Relaxed surfaces of YGaO3 (P63cm)

Miller indices refer to the conventional cell with roughly a = 6.1 Å, c = 11.6 Å. A slab's termination, or an adsorbate's site, needn't be the most stable one. Unless it was free, the lattice is the bulk crystal's, which may come from another functional.

A (11-20) slab with OH added as an adsorbate (18 Ga, 1 H, 55 O and 18 Y atoms, net moment 1 μB), relaxed in r2SCAN with the first 51 atoms held:
92
Lattice="10.4834 0 0 0 11.6221 0 0 0 23.6881" pbc="T T F"
O 0 1.524 6.394
O 3.387 4.934 6.518
O 7.096 4.934 6.518
O 3.596 1.393 6.57
O 6.887 1.393 6.57
O 0 5.057 6.645
Ga 3.491 3.17 6.911
Ga 6.993 3.17 6.911
Ga 0 3.278 6.896
Y 5.242 0.083 7.562
Y 1.719 0.593 7.56
Y 8.764 0.593 7.56
Y 5.242 5.719 7.596
Y 1.773 6.247 7.568
Y 8.711 6.247 7.568
O 1.747 8.653 7.733
O 8.736 8.653 7.733
O 1.742 3.015 7.792
O 8.741 3.015 7.792
O 5.242 3.388 7.805
O 5.242 9.387 7.774
O 0 10.912 8.298
O 3.689 7.052 8.445
O 6.794 7.052 8.445
Ga 0 8.962 8.472
Ga 3.488 9.01 8.489
Ga 6.996 9.01 8.489
O 3.292 10.956 8.566
O 7.191 10.956 8.566
O 0 6.982 8.707
O 5.242 1.283 9.442
O 1.891 5.071 9.527
O 8.593 5.071 9.527
O 1.6 1.302 9.68
O 8.884 1.302 9.68
Ga 1.751 3.194 9.747
Ga 8.733 3.194 9.747
Ga 5.242 3.179 9.762
O 5.242 5.059 9.783
O 3.493 8.792 10.518
O 6.99 8.792 10.518
O 0 9.254 10.506
Y 3.489 0.465 10.598
Y 6.994 0.465 10.598
Y 0 5.808 10.613
Y 3.489 6.276 10.59
Y 6.994 6.276 10.59
Y 0 11.619 10.575
O 3.493 2.981 10.67
O 6.99 2.981 10.67
O 0 3.443 10.682
Ga 8.769 8.976 11.424
O 5.256 10.889 11.416
O 1.591 7.114 11.516
O 8.87 7.1 11.505
Ga 1.774 9.006 11.49
Ga 5.246 8.989 11.453
O 8.572 10.844 11.532
O 5.247 7.076 11.747
O 1.85 10.903 11.693
O 10.302 1.188 12.602
O 3.291 5.114 12.585
O 7.217 5.127 12.649
O 3.701 1.251 12.717
Ga 0.062 3.153 12.664
Ga 3.486 3.188 12.668
Ga 6.929 3.172 12.656
O 6.964 1.222 12.837
O 10.464 5.096 12.893
O 9.008 8.991 13.332
O 1.756 2.825 13.416
O 8.736 3.115 13.38
O 5.23 3.539 13.396
O 1.841 8.787 13.446
O 5.115 9.199 13.363
Y 5.227 5.861 13.61
Y 1.744 6.384 13.641
Y 8.77 6.54 13.644
Y 8.713 11.447 13.637
Y 5.217 11.54 13.601
Y 1.765 0.445 13.664
Ga 0.148 9.04 14.319
Ga 3.555 8.979 14.506
O 3.593 7.092 14.62
O 6.88 7.174 14.622
O 3.346 10.827 14.625
O 6.993 10.621 14.735
O 0.126 10.824 14.67
O 0.04 7.284 14.84
Ga 6.406 8.906 14.791
O 4.957 8.966 16.039
H 4.841 8.099 16.442

A (11-20) slab with OH added as an adsorbate (18 Ga, 1 H, 55 O and 18 Y atoms, net moment 1 μB), relaxed in r2SCAN with the first 51 atoms held:
92
Lattice="10.4834 0 0 0 11.6221 0 0 0 23.6881" pbc="T T F"
O 0 1.524 6.394
O 3.387 4.934 6.518
O 7.096 4.934 6.518
O 3.596 1.393 6.57
O 6.887 1.393 6.57
O 0 5.057 6.645
Ga 3.491 3.17 6.911
Ga 6.993 3.17 6.911
Ga 0 3.278 6.896
Y 5.242 0.083 7.562
Y 1.719 0.593 7.56
Y 8.764 0.593 7.56
Y 5.242 5.719 7.596
Y 1.773 6.247 7.568
Y 8.711 6.247 7.568
O 1.747 8.653 7.733
O 8.736 8.653 7.733
O 1.742 3.015 7.792
O 8.741 3.015 7.792
O 5.242 3.388 7.805
O 5.242 9.387 7.774
O 0 10.912 8.298
O 3.689 7.052 8.445
O 6.794 7.052 8.445
Ga 0 8.962 8.472
Ga 3.488 9.01 8.489
Ga 6.996 9.01 8.489
O 3.292 10.956 8.566
O 7.191 10.956 8.566
O 0 6.982 8.707
O 5.242 1.283 9.442
O 1.891 5.071 9.527
O 8.593 5.071 9.527
O 1.6 1.302 9.68
O 8.884 1.302 9.68
Ga 1.751 3.194 9.747
Ga 8.733 3.194 9.747
Ga 5.242 3.179 9.762
O 5.242 5.059 9.783
O 3.493 8.792 10.518
O 6.99 8.792 10.518
O 0 9.254 10.506
Y 3.489 0.465 10.598
Y 6.994 0.465 10.598
Y 0 5.808 10.613
Y 3.489 6.276 10.59
Y 6.994 6.276 10.59
Y 0 11.619 10.575
O 3.493 2.981 10.67
O 6.99 2.981 10.67
O 0 3.443 10.682
Ga 1.753 9.022 11.446
Ga 5.245 9 11.431
Ga 8.729 9.011 11.446
O 5.257 10.893 11.428
O 1.593 7.102 11.489
O 8.881 7.104 11.499
O 1.874 10.897 11.685
O 8.587 10.867 11.673
O 5.247 7.1 11.751
O 10.389 1.246 12.428
Ga 0.092 3.149 12.633
Ga 6.884 3.211 12.633
O 7.169 5.141 12.617
O 3.317 5.155 12.595
Ga 3.502 3.197 12.675
O 3.688 1.253 12.77
O 6.919 1.297 12.843
O 10.469 5.083 12.877
O 8.722 3.152 13.295
O 1.782 2.919 13.408
O 5.217 3.587 13.426
O 1.795 8.728 13.377
O 8.711 8.76 13.401
O 5.24 9.201 13.387
Y 5.227 5.924 13.645
Y 1.75 6.362 13.612
Y 8.746 6.392 13.621
Y 5.241 11.547 13.616
Y 8.823 0.338 13.826
Y 1.674 0.55 13.785
Ga 0.032 8.941 14.225
Ga 3.487 8.985 14.283
Ga 6.979 8.957 14.29
O 0.058 10.679 14.385
O 3.607 7.197 14.638
O 6.875 7.178 14.638
O 7.089 10.712 14.708
O 3.383 10.755 14.664
O 0.008 7.226 14.781
O 10.369 1.434 15.142
H 10.355 2.358 15.4

A (11-20) slab (18 Ga, 54 O and 18 Y atoms), relaxed in r2SCAN with the first 51 atoms held:
90
Lattice="10.4834 0 0 0 11.6221 0 0 0 23.6881" pbc="T T F"
O 0 1.524 6.394
O 3.387 4.934 6.518
O 7.096 4.934 6.518
O 3.596 1.393 6.57
O 6.887 1.393 6.57
O 0 5.057 6.645
Ga 3.491 3.17 6.911
Ga 6.993 3.17 6.911
Ga 0 3.278 6.896
Y 5.242 0.083 7.562
Y 1.719 0.593 7.56
Y 8.764 0.593 7.56
Y 5.242 5.719 7.596
Y 1.773 6.247 7.568
Y 8.711 6.247 7.568
O 1.747 8.653 7.733
O 8.736 8.653 7.733
O 1.742 3.015 7.792
O 8.741 3.015 7.792
O 5.242 3.388 7.805
O 5.242 9.387 7.774
O 0 10.912 8.298
O 3.689 7.052 8.445
O 6.794 7.052 8.445
Ga 0 8.962 8.472
Ga 3.488 9.01 8.489
Ga 6.996 9.01 8.489
O 3.292 10.956 8.566
O 7.191 10.956 8.566
O 0 6.982 8.707
O 5.242 1.283 9.442
O 1.891 5.071 9.527
O 8.593 5.071 9.527
O 1.6 1.302 9.68
O 8.884 1.302 9.68
Ga 1.751 3.194 9.747
Ga 8.733 3.194 9.747
Ga 5.242 3.179 9.762
O 5.242 5.059 9.783
O 3.493 8.792 10.518
O 6.99 8.792 10.518
O 0 9.254 10.506
Y 3.489 0.465 10.598
Y 6.994 0.465 10.598
Y 0 5.808 10.613
Y 3.489 6.276 10.59
Y 6.994 6.276 10.59
Y 0 11.619 10.575
O 3.493 2.981 10.67
O 6.99 2.981 10.67
O 0 3.443 10.682
Ga 1.75 9.004 11.442
Ga 5.241 8.989 11.427
Ga 8.732 9.005 11.442
O 5.241 10.869 11.406
O 1.6 7.112 11.507
O 8.884 7.112 11.508
O 5.242 7.094 11.747
O 1.891 10.882 11.661
O 8.592 10.882 11.66
O 10.481 1.169 12.482
O 3.291 5.143 12.621
O 7.19 5.143 12.622
O 3.688 1.24 12.743
O 6.793 1.238 12.744
Ga 10.482 3.15 12.716
Ga 3.486 3.198 12.7
Ga 6.994 3.197 12.701
O 10.481 5.1 12.889
O 5.241 3.574 13.414
O 1.739 8.824 13.396
O 8.736 8.826 13.398
O 5.24 9.197 13.384
O 1.745 2.841 13.454
O 8.735 2.84 13.455
Y 1.772 0.434 13.621
Y 8.709 0.432 13.621
Y 5.24 5.893 13.627
Y 1.718 6.403 13.628
Y 8.762 6.405 13.63
Y 5.239 11.528 13.594
Ga 3.488 8.979 14.28
Ga 6.989 8.979 14.283
Ga 10.481 9.087 14.295
O 10.482 10.866 14.545
O 3.594 7.201 14.619
O 6.885 7.201 14.623
O 3.383 10.743 14.67
O 7.092 10.745 14.676
O 10.481 7.332 14.796

A (11-20) slab (18 Ga, 54 O and 18 Y atoms), relaxed in HSE06+D4 with the first 51 atoms held:
90
Lattice="10.4834 0 0 0 11.6221 0 0 0 23.6881" pbc="T T F"
O 0 1.524 6.394
O 3.387 4.934 6.518
O 7.096 4.934 6.518
O 3.596 1.393 6.57
O 6.887 1.393 6.57
O 0 5.057 6.645
Ga 3.491 3.17 6.911
Ga 6.993 3.17 6.911
Ga 0 3.278 6.896
Y 5.242 0.083 7.562
Y 1.719 0.593 7.56
Y 8.764 0.593 7.56
Y 5.242 5.719 7.596
Y 1.773 6.247 7.568
Y 8.711 6.247 7.568
O 1.747 8.653 7.733
O 8.736 8.653 7.733
O 1.742 3.015 7.792
O 8.741 3.015 7.792
O 5.242 3.388 7.805
O 5.242 9.387 7.774
O 0 10.912 8.298
O 3.689 7.052 8.445
O 6.794 7.052 8.445
Ga 0 8.962 8.472
Ga 3.488 9.01 8.489
Ga 6.996 9.01 8.489
O 3.292 10.956 8.566
O 7.191 10.956 8.566
O 0 6.982 8.707
O 5.242 1.283 9.442
O 1.891 5.071 9.527
O 8.593 5.071 9.527
O 1.6 1.302 9.68
O 8.884 1.302 9.68
Ga 1.751 3.194 9.747
Ga 8.733 3.194 9.747
Ga 5.242 3.179 9.762
O 5.242 5.059 9.783
O 3.493 8.792 10.518
O 6.99 8.792 10.518
O 0 9.254 10.506
Y 3.489 0.465 10.598
Y 6.994 0.465 10.598
Y 0 5.808 10.613
Y 3.489 6.276 10.59
Y 6.994 6.276 10.59
Y 0 11.619 10.575
O 3.493 2.981 10.67
O 6.99 2.981 10.67
O 0 3.443 10.682
Ga 1.75 9.005 11.414
Ga 5.242 8.993 11.4
Ga 8.733 9.005 11.414
O 5.242 10.874 11.38
O 1.601 7.11 11.482
O 8.882 7.11 11.482
O 1.89 10.885 11.635
O 8.593 10.885 11.635
O 5.242 7.093 11.719
O 0 1.162 12.462
O 3.292 5.152 12.602
O 7.191 5.152 12.602
O 3.689 1.234 12.724
O 6.794 1.234 12.724
Ga 0 3.151 12.685
Ga 3.488 3.2 12.67
Ga 6.996 3.2 12.67
O 0 5.109 12.867
O 5.242 9.203 13.341
O 1.747 2.837 13.408
O 8.736 2.837 13.408
O 5.242 3.583 13.369
O 1.742 8.825 13.354
O 8.742 8.825 13.354
Y 1.773 0.434 13.579
Y 8.71 0.434 13.579
Y 5.242 5.896 13.585
Y 1.718 6.41 13.589
Y 8.765 6.41 13.589
Y 5.242 11.526 13.554
Ga 3.491 8.982 14.223
Ga 6.993 8.982 14.223
Ga 0 9.091 14.238
O 0 10.866 14.494
O 3.594 7.208 14.563
O 6.889 7.208 14.563
O 3.389 10.742 14.617
O 7.095 10.742 14.617
O 0 7.34 14.738

A (11-20) slab with OH added as an adsorbate (18 Ga, 1 H, 55 O and 18 Y atoms, net moment 1 μB), relaxed in HSE06+D4 with the first 51 atoms held:
92
Lattice="10.4834 0 0 0 11.6221 0 0 0 23.6881" pbc="T T F"
O 0 1.524 6.394
O 3.387 4.934 6.518
O 7.096 4.934 6.518
O 3.596 1.393 6.57
O 6.887 1.393 6.57
O 0 5.057 6.645
Ga 3.491 3.17 6.911
Ga 6.993 3.17 6.911
Ga 0 3.278 6.896
Y 5.242 0.083 7.562
Y 1.719 0.593 7.56
Y 8.764 0.593 7.56
Y 5.242 5.719 7.596
Y 1.773 6.247 7.568
Y 8.711 6.247 7.568
O 1.747 8.653 7.733
O 8.736 8.653 7.733
O 1.742 3.015 7.792
O 8.741 3.015 7.792
O 5.242 3.388 7.805
O 5.242 9.387 7.774
O 0 10.912 8.298
O 3.689 7.052 8.445
O 6.794 7.052 8.445
Ga 0 8.962 8.472
Ga 3.488 9.01 8.489
Ga 6.996 9.01 8.489
O 3.292 10.956 8.566
O 7.191 10.956 8.566
O 0 6.982 8.707
O 5.242 1.283 9.442
O 1.891 5.071 9.527
O 8.593 5.071 9.527
O 1.6 1.302 9.68
O 8.884 1.302 9.68
Ga 1.751 3.194 9.747
Ga 8.733 3.194 9.747
Ga 5.242 3.179 9.762
O 5.242 5.059 9.783
O 3.493 8.792 10.518
O 6.99 8.792 10.518
O 0 9.254 10.506
Y 3.489 0.465 10.598
Y 6.994 0.465 10.598
Y 0 5.808 10.613
Y 3.489 6.276 10.59
Y 6.994 6.276 10.59
Y 0 11.619 10.575
O 3.493 2.981 10.67
O 6.99 2.981 10.67
O 0 3.443 10.682
Ga 5.245 8.989 11.426
Ga 8.767 8.973 11.401
O 5.258 10.893 11.391
O 1.592 7.11 11.491
O 8.868 7.095 11.483
Ga 1.773 9.005 11.462
O 8.573 10.844 11.51
O 5.246 7.074 11.719
O 1.851 10.902 11.665
O 10.303 1.181 12.581
Ga 0.073 3.142 12.637
Ga 3.484 3.188 12.644
Ga 6.914 3.179 12.63
O 3.288 5.118 12.564
O 7.208 5.129 12.626
O 3.704 1.244 12.696
O 6.967 1.226 12.819
O 10.462 5.089 12.87
O 9.005 8.983 13.297
O 5.115 9.202 13.32
O 1.76 2.812 13.381
O 8.735 3.123 13.368
O 5.221 3.548 13.363
O 1.838 8.784 13.405
Y 1.767 0.437 13.622
Y 5.225 5.865 13.568
Y 1.74 6.387 13.602
Y 8.767 6.538 13.606
Y 8.715 11.438 13.6
Y 5.218 11.536 13.561
Ga 0.146 9.036 14.266
Ga 3.555 8.976 14.451
O 3.588 7.094 14.565
O 6.881 7.174 14.564
O 0.124 10.817 14.615
O 3.347 10.821 14.568
Ga 6.404 8.902 14.738
O 6.994 10.612 14.674
O 0.039 7.283 14.784
O 4.956 8.949 15.981
H 4.841 8.08 16.373
